Relaxed structures from a DFT study of perovskite BaSnO3; (001) film at -3% biaxial strain

They can include metastable forms, forms that only their symmetry keeps from distorting, and reference structures, such as a clean host or a free molecule. Many lattices were held, and may come from another functional. Learned potentials proposed many of the starting structures, and made any amorphous part.

A crystal, started in the perovskite structure (BaSnO3), loosely relaxed in PBEsol while clamped as a (001) film:
{"group": "P4/mmm", "cell": {"a": 3.999, "c": 4.204}, "sites": [["Ba", "1c", 0.5, 0.5, 0], ["O", "1a", 0, 0, 0], ["O", "2e", 0, 0.5, 0.5], ["Sn", "1b", 0, 0, 0.5]]}

A crystal, started in the perovskite structure (BaSnO3), relaxed in PBEsol while clamped as a (001) film:
{"group": "I4/mcm", "cell": {"a": 5.655, "c": 8.467}, "sites": [["Ba", "4b", 0, 0.5, 0.25], ["O", "4a", 0, 0, 0.25], ["O", "8h", 0.2157, 0.2843, 0.5], ["Sn", "4c", 0, 0, 0]]}

A crystal, started in the perovskite structure (BaSnO3), relaxed in r2SCAN+rVV10 while clamped as a (001) film:
{"group": "I4/mcm", "cell": {"a": 5.653, "c": 8.438}, "sites": [["Ba", "4b", 0, 0.5, 0.25], ["O", "4a", 0, 0, 0.25], ["O", "8h", 0.2271, 0.2729, 0.5], ["Sn", "4c", 0, 0, 0]]}

A crystal, started in the perovskite structure (BaSnO3), relaxed in LDA while clamped as a (001) film:
{"group": "I4/mcm", "cell": {"a": 5.604, "c": 8.389}, "sites": [["Ba", "4b", 0, 0.5, 0.25], ["O", "4a", 0, 0, 0.25], ["O", "8h", 0.2162, 0.2838, 0.5], ["Sn", "4c", 0, 0, 0]]}
